Relaxed crystal structures

PtBi (P63/mmc), relaxed in PBEsol:
{"group": "P6_3/mmc", "cell": {"a": 4.362, "c": 5.488}, "sites": [["Pt", "2a", 0, 0, 0], ["Bi", "2c", "1/3", "2/3", 0.25]]}

PtGa (P63/mmc), relaxed in PBEsol:
{"group": "P6_3/mmc", "cell": {"a": 3.756, "c": 5.457}, "sites": [["Pt", "2a", 0, 0, 0], ["Ga", "2c", "1/3", "2/3", 0.25]]}
